Relaxed structures from a DFT study of Ru(CH2CHCHCH2)(PhEt) adsorbed on Ru(0001)

They can include metastable forms and reference structures, such as a clean host or a free molecule. Learned potentials proposed many of the starting structures, and made any amorphous part.

A slab (C12H16Ru101), relaxed in rev-vdW-DF2 with the first 50 atoms held:
129
Lattice="13.5531 0 0 -6.7765 11.7373 0 0 0 25" pbc="T T F"
Ru 0 1.565 6
Ru 2.711 1.565 6
Ru 5.421 1.565 6
Ru 8.132 1.565 6
Ru 10.842 1.565 6
Ru -1.355 3.912 6
Ru 1.355 3.912 6
Ru 4.066 3.912 6
Ru 6.777 3.912 6
Ru 9.487 3.912 6
Ru -2.711 6.26 6
Ru 0 6.26 6
Ru 2.711 6.26 6
Ru 5.421 6.26 6
Ru 8.132 6.26 6
Ru -4.066 8.607 6
Ru -1.355 8.607 6
Ru 1.355 8.607 6
Ru 4.066 8.607 6
Ru 6.776 8.607 6
Ru -5.421 10.955 6
Ru -2.711 10.955 6
Ru 0 10.955 6
Ru 2.711 10.955 6
Ru 5.421 10.955 6
Ru 1.355 0.782 8.138
Ru 4.066 0.782 8.138
Ru 6.777 0.782 8.138
Ru 9.487 0.782 8.138
Ru 12.198 0.782 8.138
Ru 0 3.13 8.138
Ru 2.711 3.13 8.138
Ru 5.421 3.13 8.138
Ru 8.132 3.13 8.138
Ru 10.843 3.13 8.138
Ru -1.355 5.477 8.138
Ru 1.355 5.477 8.138
Ru 4.066 5.477 8.138
Ru 6.777 5.477 8.138
Ru 9.487 5.477 8.138
Ru -2.711 7.825 8.138
Ru 0 7.825 8.138
Ru 2.711 7.825 8.138
Ru 5.421 7.825 8.138
Ru 8.132 7.825 8.138
Ru -4.066 10.172 8.138
Ru -1.355 10.172 8.138
Ru 1.355 10.172 8.138
Ru 4.066 10.172 8.138
Ru 6.777 10.172 8.138
Ru 0.004 1.577 10.287
Ru 2.711 1.57 10.27
Ru 5.42 1.568 10.272
Ru 8.128 1.563 10.271
Ru 10.844 1.551 10.261
Ru -1.354 3.919 10.283
Ru 1.357 3.91 10.281
Ru 4.062 3.91 10.275
Ru 6.773 3.913 10.277
Ru 9.491 3.907 10.286
Ru -2.725 6.262 10.268
Ru 0.006 6.263 10.253
Ru 2.718 6.26 10.28
Ru 5.42 6.257 10.276
Ru 8.129 6.252 10.256
Ru -4.064 8.611 10.257
Ru -1.358 8.607 10.274
Ru 1.361 8.607 10.281
Ru 4.066 8.607 10.278
Ru 6.776 8.609 10.265
Ru -5.42 10.96 10.277
Ru -2.71 10.956 10.28
Ru 0.004 10.956 10.278
Ru 2.709 10.952 10.269
Ru 5.425 10.955 10.279
Ru 1.357 0.788 12.342
Ru 4.067 0.787 12.339
Ru 6.771 0.789 12.34
Ru 9.487 0.779 12.328
Ru 12.207 0.752 12.337
Ru 2.712 3.13 12.34
Ru 5.422 3.13 12.342
Ru 8.113 3.088 12.335
Ru 1.378 5.486 12.339
Ru 4.068 5.471 12.343
Ru 6.751 5.461 12.343
Ru -1.322 5.552 12.337
Ru 0.033 7.825 12.34
Ru 2.727 7.825 12.343
Ru 5.403 7.833 12.33
Ru -4.072 10.213 12.333
Ru -1.332 10.208 12.335
Ru 1.374 10.177 12.336
Ru 4.068 10.175 12.34
Ru 6.769 10.186 12.329
Ru 10.787 3.042 12.353
Ru 0.019 3.129 12.388
Ru 9.488 5.415 12.437
Ru -2.663 7.834 12.447
Ru 8.142 7.84 12.351
C 8.48 6.35 14.342
Ru -1.651 4.208 14.365
C 8.646 7.787 14.444
H -0.235 7.755 14.53
C -3.537 8.293 14.476
H 7.483 5.946 14.592
C 9.597 5.465 14.674
C -2.393 7.431 14.668
H -3.429 9.354 14.741
H -1.3 10.12 14.672
H 7.872 8.365 14.96
C -2.672 6.031 15.095
H 11.85 1.573 15.172
H 0.265 2.414 15.189
H 9.274 4.54 15.161
C -1.091 7.999 15.221
H 1.075 4.052 15.268
H 10.085 2.037 15.36
C 11.129 2.346 15.449
C 0.146 3.488 15.373
C -1.057 9.481 15.551
H -0.051 9.782 15.875
H -0.829 7.417 16.127
H -2.452 5.916 16.17
C -0.795 3.945 16.349
H -1.776 9.741 16.344
C 11.464 3.354 16.382
H 10.689 3.819 16.998
H -0.59 4.825 16.963

A slab (C12H16Ru101), relaxed in rev-vdW-DF2 with the first 50 atoms held:
129
Lattice="13.5531 0 0 -6.7765 11.7373 0 0 0 25" pbc="T T F"
Ru 0 1.565 6
Ru 2.711 1.565 6
Ru 5.421 1.565 6
Ru 8.132 1.565 6
Ru 10.842 1.565 6
Ru -1.355 3.912 6
Ru 1.355 3.912 6
Ru 4.066 3.912 6
Ru 6.777 3.912 6
Ru 9.487 3.912 6
Ru -2.711 6.26 6
Ru 0 6.26 6
Ru 2.711 6.26 6
Ru 5.421 6.26 6
Ru 8.132 6.26 6
Ru -4.066 8.607 6
Ru -1.355 8.607 6
Ru 1.355 8.607 6
Ru 4.066 8.607 6
Ru 6.776 8.607 6
Ru -5.421 10.955 6
Ru -2.711 10.955 6
Ru 0 10.955 6
Ru 2.711 10.955 6
Ru 5.421 10.955 6
Ru 1.355 0.782 8.138
Ru 4.066 0.782 8.138
Ru 6.777 0.782 8.138
Ru 9.487 0.782 8.138
Ru 12.198 0.782 8.138
Ru 0 3.13 8.138
Ru 2.711 3.13 8.138
Ru 5.421 3.13 8.138
Ru 8.132 3.13 8.138
Ru 10.843 3.13 8.138
Ru -1.355 5.477 8.138
Ru 1.355 5.477 8.138
Ru 4.066 5.477 8.138
Ru 6.777 5.477 8.138
Ru 9.487 5.477 8.138
Ru -2.711 7.825 8.138
Ru 0 7.825 8.138
Ru 2.711 7.825 8.138
Ru 5.421 7.825 8.138
Ru 8.132 7.825 8.138
Ru -4.066 10.172 8.138
Ru -1.355 10.172 8.138
Ru 1.355 10.172 8.138
Ru 4.066 10.172 8.138
Ru 6.777 10.172 8.138
Ru 2.7 6.263 10.25
Ru 2.704 10.965 10.247
Ru -0.012 1.562 10.291
Ru 2.708 1.569 10.278
Ru 5.423 1.565 10.278
Ru 8.127 1.574 10.277
Ru 10.845 1.567 10.284
Ru -1.359 3.91 10.27
Ru 1.347 3.911 10.277
Ru 4.064 3.911 10.257
Ru 6.78 3.918 10.277
Ru 9.492 3.914 10.275
Ru -2.714 6.258 10.274
Ru -0.002 6.266 10.281
Ru 5.43 6.267 10.254
Ru 8.134 6.258 10.281
Ru -4.063 8.606 10.27
Ru -1.355 8.61 10.277
Ru 1.359 8.607 10.282
Ru 4.065 8.595 10.274
Ru 6.779 8.614 10.287
Ru -5.412 10.962 10.263
Ru -2.708 10.955 10.268
Ru -0.011 10.963 10.276
Ru 5.415 10.952 10.286
Ru 1.379 0.804 12.336
Ru 4.064 0.783 12.338
Ru 6.765 0.8 12.337
Ru 9.469 0.807 12.329
Ru -0.005 3.128 12.343
Ru 2.706 3.114 12.327
Ru 5.425 3.107 12.326
Ru 8.136 3.131 12.344
Ru 10.844 3.132 12.341
Ru -1.353 5.479 12.34
Ru 1.32 5.462 12.341
Ru 4.053 5.467 12.317
Ru 9.489 5.477 12.345
Ru -2.703 7.817 12.344
Ru -0.038 7.831 12.335
Ru 8.188 7.831 12.336
Ru -4.063 10.175 12.329
Ru -1.371 10.178 12.336
Ru 1.34 10.199 12.338
Ru 3.974 10.159 12.338
Ru 12.193 0.791 12.395
Ru 6.805 5.471 12.351
Ru 6.886 10.159 12.355
Ru 2.678 7.857 12.468
Ru 5.48 7.869 12.453
C 5.301 6.516 14.298
C 4.019 5.834 14.406
C 2.839 6.686 14.425
H 1.103 10.501 14.42
Ru 5.279 10.461 14.365
H 6.198 5.904 14.532
H 1.893 6.186 14.696
C 5.405 7.915 14.719
C 2.898 8.113 14.695
H 3.978 4.876 14.935
H 0.796 0.062 15.141
H 12.622 1.32 15.142
H 0.78 8.127 15.096
C 4.216 8.656 15.14
H 10.801 1.179 15.233
H 6.35 8.139 15.222
C 11.762 0.668 15.335
H -5.461 10.055 15.37
C 1.46 10.145 15.423
C 7.287 10.788 15.443
C 1.689 8.646 15.455
H 2.367 10.721 15.649
H 0.656 10.442 16.114
H 4.189 8.932 16.206
C 5.079 11.379 16.328
C 6.252 10.576 16.38
H 1.82 8.337 16.513
H 6.253 9.688 17.02
H 4.225 11.121 16.959

A slab (C12H16Ru101), relaxed in rev-vdW-DF2 with the first 50 atoms held:
129
Lattice="13.5531 0 0 -6.7765 11.7373 0 0 0 25" pbc="T T F"
Ru 0 1.565 6
Ru 2.711 1.565 6
Ru 5.421 1.565 6
Ru 8.132 1.565 6
Ru 10.842 1.565 6
Ru -1.355 3.912 6
Ru 1.355 3.912 6
Ru 4.066 3.912 6
Ru 6.777 3.912 6
Ru 9.487 3.912 6
Ru -2.711 6.26 6
Ru 0 6.26 6
Ru 2.711 6.26 6
Ru 5.421 6.26 6
Ru 8.132 6.26 6
Ru -4.066 8.607 6
Ru -1.355 8.607 6
Ru 1.355 8.607 6
Ru 4.066 8.607 6
Ru 6.776 8.607 6
Ru -5.421 10.955 6
Ru -2.711 10.955 6
Ru 0 10.955 6
Ru 2.711 10.955 6
Ru 5.421 10.955 6
Ru 1.355 0.782 8.138
Ru 4.066 0.782 8.138
Ru 6.777 0.782 8.138
Ru 9.487 0.782 8.138
Ru 12.198 0.782 8.138
Ru 0 3.13 8.138
Ru 2.711 3.13 8.138
Ru 5.421 3.13 8.138
Ru 8.132 3.13 8.138
Ru 10.843 3.13 8.138
Ru -1.355 5.477 8.138
Ru 1.355 5.477 8.138
Ru 4.066 5.477 8.138
Ru 6.777 5.477 8.138
Ru 9.487 5.477 8.138
Ru -2.711 7.825 8.138
Ru 0 7.825 8.138
Ru 2.711 7.825 8.138
Ru 5.421 7.825 8.138
Ru 8.132 7.825 8.138
Ru -4.066 10.172 8.138
Ru -1.355 10.172 8.138
Ru 1.355 10.172 8.138
Ru 4.066 10.172 8.138
Ru 6.777 10.172 8.138
Ru 0.003 1.565 10.275
Ru 2.706 1.567 10.272
Ru 5.424 1.558 10.273
Ru 8.132 1.556 10.285
Ru 10.843 1.564 10.276
Ru -1.359 3.911 10.27
Ru 1.356 3.912 10.265
Ru 4.071 3.904 10.257
Ru 6.77 3.929 10.29
Ru 9.486 3.912 10.271
Ru -2.707 6.26 10.259
Ru 0.002 6.258 10.28
Ru 2.712 6.262 10.28
Ru 5.418 6.256 10.282
Ru 8.108 6.254 10.271
Ru -4.059 8.608 10.264
Ru -1.348 8.607 10.288
Ru 1.353 8.605 10.287
Ru 4.066 8.607 10.279
Ru 6.78 8.607 10.258
Ru -5.42 10.959 10.263
Ru -2.712 10.957 10.278
Ru 0.001 10.953 10.279
Ru 2.71 10.956 10.275
Ru 5.421 10.959 10.275
Ru 1.358 0.783 12.344
Ru 4.06 0.782 12.338
Ru 6.776 0.756 12.334
Ru 9.497 0.767 12.343
Ru 12.198 0.79 12.345
Ru -0.002 3.131 12.339
Ru 2.712 3.122 12.322
Ru 5.403 3.097 12.338
Ru 8.131 3.098 12.344
Ru 10.873 3.115 12.33
Ru -1.33 5.465 12.337
Ru 1.33 5.471 12.333
Ru 9.475 5.465 12.338
Ru -2.681 7.841 12.345
Ru 0.002 7.818 12.343
Ru -4.055 10.213 12.325
Ru -1.357 10.175 12.342
Ru 1.357 10.172 12.34
Ru 4.075 10.19 12.335
Ru 6.761 10.195 12.322
Ru 4.011 5.44 12.365
Ru 2.724 7.825 12.37
Ru 5.426 7.923 12.37
Ru 8.13 7.861 12.367
Ru 6.793 5.422 12.513
H 8.263 3.032 14.34
C 9.209 7.124 14.321
C 9.071 5.682 14.422
Ru 4.988 6.544 14.434
H -3.335 7.558 14.503
C 8.077 7.994 14.547
H 5.605 3.209 14.639
C 7.679 5.152 14.616
H 2.336 5.616 14.834
H 8.313 9.038 14.783
H 9.88 5.151 14.948
H 2.495 7.765 14.889
C 7.697 3.699 15.072
H 3.311 4.09 15.122
C 3.274 5.179 15.195
H 3.738 9.069 15.245
C 6.921 7.444 15.271
C 3.506 8.002 15.259
C 6.372 3.048 15.429
C 6.818 6.029 15.445
H 6.487 1.963 15.562
H 8.382 3.621 15.945
H 6.564 8.099 16.071
C 3.954 5.801 16.271
C 4.063 7.214 16.309
H 5.952 3.466 16.357
H 6.552 5.644 16.437
H 4.507 5.207 17.002
H 4.692 7.674 17.076

A slab (C12H16Ru101), relaxed in rev-vdW-DF2 with the first 50 atoms held:
129
Lattice="13.5531 0 0 -6.7765 11.7373 0 0 0 25" pbc="T T F"
Ru 0 1.565 6
Ru 2.711 1.565 6
Ru 5.421 1.565 6
Ru 8.132 1.565 6
Ru 10.842 1.565 6
Ru -1.355 3.912 6
Ru 1.355 3.912 6
Ru 4.066 3.912 6
Ru 6.777 3.912 6
Ru 9.487 3.912 6
Ru -2.711 6.26 6
Ru 0 6.26 6
Ru 2.711 6.26 6
Ru 5.421 6.26 6
Ru 8.132 6.26 6
Ru -4.066 8.607 6
Ru -1.355 8.607 6
Ru 1.355 8.607 6
Ru 4.066 8.607 6
Ru 6.776 8.607 6
Ru -5.421 10.955 6
Ru -2.711 10.955 6
Ru 0 10.955 6
Ru 2.711 10.955 6
Ru 5.421 10.955 6
Ru 1.355 0.782 8.138
Ru 4.066 0.782 8.138
Ru 6.777 0.782 8.138
Ru 9.487 0.782 8.138
Ru 12.198 0.782 8.138
Ru 0 3.13 8.138
Ru 2.711 3.13 8.138
Ru 5.421 3.13 8.138
Ru 8.132 3.13 8.138
Ru 10.843 3.13 8.138
Ru -1.355 5.477 8.138
Ru 1.355 5.477 8.138
Ru 4.066 5.477 8.138
Ru 6.777 5.477 8.138
Ru 9.487 5.477 8.138
Ru -2.711 7.825 8.138
Ru 0 7.825 8.138
Ru 2.711 7.825 8.138
Ru 5.421 7.825 8.138
Ru 8.132 7.825 8.138
Ru -4.066 10.172 8.138
Ru -1.355 10.172 8.138
Ru 1.355 10.172 8.138
Ru 4.066 10.172 8.138
Ru 6.777 10.172 8.138
Ru -0.005 1.561 10.285
Ru 2.714 1.57 10.266
Ru 5.428 1.569 10.283
Ru 8.128 1.565 10.282
Ru 10.844 1.565 10.279
Ru -1.354 3.914 10.276
Ru 1.353 3.912 10.268
Ru 4.064 3.916 10.278
Ru 6.774 3.912 10.278
Ru 9.486 3.913 10.274
Ru -2.709 6.258 10.278
Ru 0.001 6.259 10.274
Ru 2.707 6.264 10.277
Ru 5.421 6.257 10.28
Ru 8.131 6.261 10.285
Ru -4.067 8.606 10.271
Ru -1.359 8.606 10.268
Ru 1.355 8.606 10.264
Ru 4.066 8.604 10.266
Ru 6.775 8.611 10.271
Ru -5.426 10.953 10.25
Ru -2.716 10.952 10.274
Ru -0.002 10.952 10.278
Ru 2.709 10.958 10.265
Ru 5.421 10.953 10.288
Ru 6.781 0.775 12.34
Ru 9.467 0.8 12.339
Ru -0.019 3.148 12.334
Ru 5.422 3.137 12.341
Ru 8.137 3.131 12.343
Ru 10.848 3.134 12.337
Ru 2.715 3.181 12.328
Ru -1.35 5.481 12.346
Ru 1.354 5.475 12.343
Ru 4.064 5.481 12.343
Ru 6.773 5.476 12.344
Ru 9.491 5.468 12.34
Ru -2.682 7.803 12.329
Ru -0.003 7.826 12.34
Ru 2.707 7.811 12.326
Ru 8.127 7.8 12.343
Ru -1.315 10.158 12.329
Ru 1.337 10.176 12.327
Ru 1.36 0.805 12.387
Ru 4.091 0.804 12.354
Ru 12.191 0.816 12.382
Ru 5.427 7.811 12.35
Ru -4.085 10.146 12.363
Ru 4.048 10.158 12.364
Ru 6.769 10.15 12.373
C 2.667 0.121 14.275
H 3.639 0.686 14.375
H 8.634 7.741 14.51
Ru 5.42 10.815 14.499
C 1.477 0.871 14.595
C -4.046 10.429 14.551
H 1.614 1.937 14.805
H -3.059 9.994 14.751
H 2.647 10.111 14.768
H 9.825 0.457 14.901
H 3.508 8.5 14.914
C 3.564 9.582 15.059
C -5.167 9.771 15.149
C 0.413 0.217 15.358
C 10.819 0.585 15.355
H 11.141 1.627 15.407
C 8.507 8.312 15.476
C 7.298 10.551 15.649
H 6.415 7.79 15.73
H -4.07 8.139 15.969
H -0.055 0.873 16.095
C 4.273 10.041 16.208
H 7.56 6.583 16.349
C 7.375 7.662 16.256
C 4.466 11.434 16.386
H 6.838 10.149 16.555
H 4.739 9.336 16.902
H 11.866 0.042 17.215
H 7.28 8.075 17.272

A slab (C12H16Ru101), relaxed in rev-vdW-DF2 with the first 50 atoms held:
129
Lattice="13.5531 0 0 -6.7765 11.7373 0 0 0 25" pbc="T T F"
Ru 0 1.565 6
Ru 2.711 1.565 6
Ru 5.421 1.565 6
Ru 8.132 1.565 6
Ru 10.842 1.565 6
Ru -1.355 3.912 6
Ru 1.355 3.912 6
Ru 4.066 3.912 6
Ru 6.777 3.912 6
Ru 9.487 3.912 6
Ru -2.711 6.26 6
Ru 0 6.26 6
Ru 2.711 6.26 6
Ru 5.421 6.26 6
Ru 8.132 6.26 6
Ru -4.066 8.607 6
Ru -1.355 8.607 6
Ru 1.355 8.607 6
Ru 4.066 8.607 6
Ru 6.776 8.607 6
Ru -5.421 10.955 6
Ru -2.711 10.955 6
Ru 0 10.955 6
Ru 2.711 10.955 6
Ru 5.421 10.955 6
Ru 1.355 0.782 8.138
Ru 4.066 0.782 8.138
Ru 6.777 0.782 8.138
Ru 9.487 0.782 8.138
Ru 12.198 0.782 8.138
Ru 0 3.13 8.138
Ru 2.711 3.13 8.138
Ru 5.421 3.13 8.138
Ru 8.132 3.13 8.138
Ru 10.843 3.13 8.138
Ru -1.355 5.477 8.138
Ru 1.355 5.477 8.138
Ru 4.066 5.477 8.138
Ru 6.777 5.477 8.138
Ru 9.487 5.477 8.138
Ru -2.711 7.825 8.138
Ru 0 7.825 8.138
Ru 2.711 7.825 8.138
Ru 5.421 7.825 8.138
Ru 8.132 7.825 8.138
Ru -4.066 10.172 8.138
Ru -1.355 10.172 8.138
Ru 1.355 10.172 8.138
Ru 4.066 10.172 8.138
Ru 6.777 10.172 8.138
Ru 6.777 8.596 10.246
Ru -0.009 1.56 10.284
Ru 2.707 1.563 10.28
Ru 5.412 1.563 10.277
Ru 8.12 1.565 10.254
Ru 10.842 1.569 10.268
Ru -1.349 3.913 10.273
Ru 1.36 3.91 10.284
Ru 4.063 3.911 10.28
Ru 6.776 3.912 10.268
Ru 9.479 3.916 10.263
Ru -2.708 6.266 10.269
Ru 0.005 6.265 10.275
Ru 2.71 6.258 10.274
Ru 5.417 6.254 10.284
Ru 8.132 6.261 10.281
Ru -4.064 8.609 10.261
Ru -1.357 8.607 10.271
Ru 1.353 8.605 10.275
Ru 4.068 8.603 10.28
Ru 2.727 10.944 10.283
Ru -5.416 10.965 10.262
Ru -2.712 10.954 10.275
Ru 0 10.954 10.27
Ru 5.427 10.956 10.275
Ru 4.06 0.776 12.343
Ru 6.727 0.765 12.333
Ru 2.717 3.118 12.347
Ru 5.407 3.13 12.334
Ru 0.034 3.153 12.336
Ru -1.321 5.513 12.327
Ru 1.365 5.476 12.337
Ru 4.065 5.477 12.344
Ru 6.766 5.492 12.333
Ru 9.479 5.524 12.339
Ru -2.711 7.845 12.332
Ru 0.002 7.835 12.338
Ru 2.711 7.822 12.337
Ru 5.432 7.794 12.335
Ru 8.131 7.831 12.324
Ru 1.35 10.13 12.326
Ru 6.818 10.143 12.335
Ru -4.057 10.17 12.329
Ru -1.345 10.173 12.34
Ru 9.455 0.738 12.366
Ru 1.333 0.787 12.375
Ru 8.139 3.123 12.375
Ru 10.879 3.191 12.396
Ru 4.076 10.13 12.376
Ru 12.175 0.777 12.483
C 11.176 1.179 14.449
C 9.798 0.643 14.503
C 8.658 1.5 14.481
C 11.271 2.657 14.514
C 8.773 2.941 14.479
H 9.648 5.637 14.481
Ru 5.943 11.028 14.485
C 10.124 3.504 14.568
H -1.288 5.423 14.609
H 7.691 1.067 14.767
H -1.329 3.057 14.872
H 2.883 11.367 14.884
H 7.98 3.497 14.994
C 10.195 4.904 15.146
H -4.944 10.157 15.132
H 5.327 8.468 15.224
H 7.411 8.773 15.151
H 11.862 0.768 15.29
C 7.582 9.841 15.327
C -1.985 5.457 15.477
H 3.765 9.374 15.496
C 4.857 9.41 15.523
H -2.052 6.511 15.78
H 9.566 4.91 16.058
H -1.501 4.888 16.286
C 6.875 10.52 16.368
C 5.475 10.27 16.475
H -6.217 11.305 16.972
H 4.873 10.888 17.147
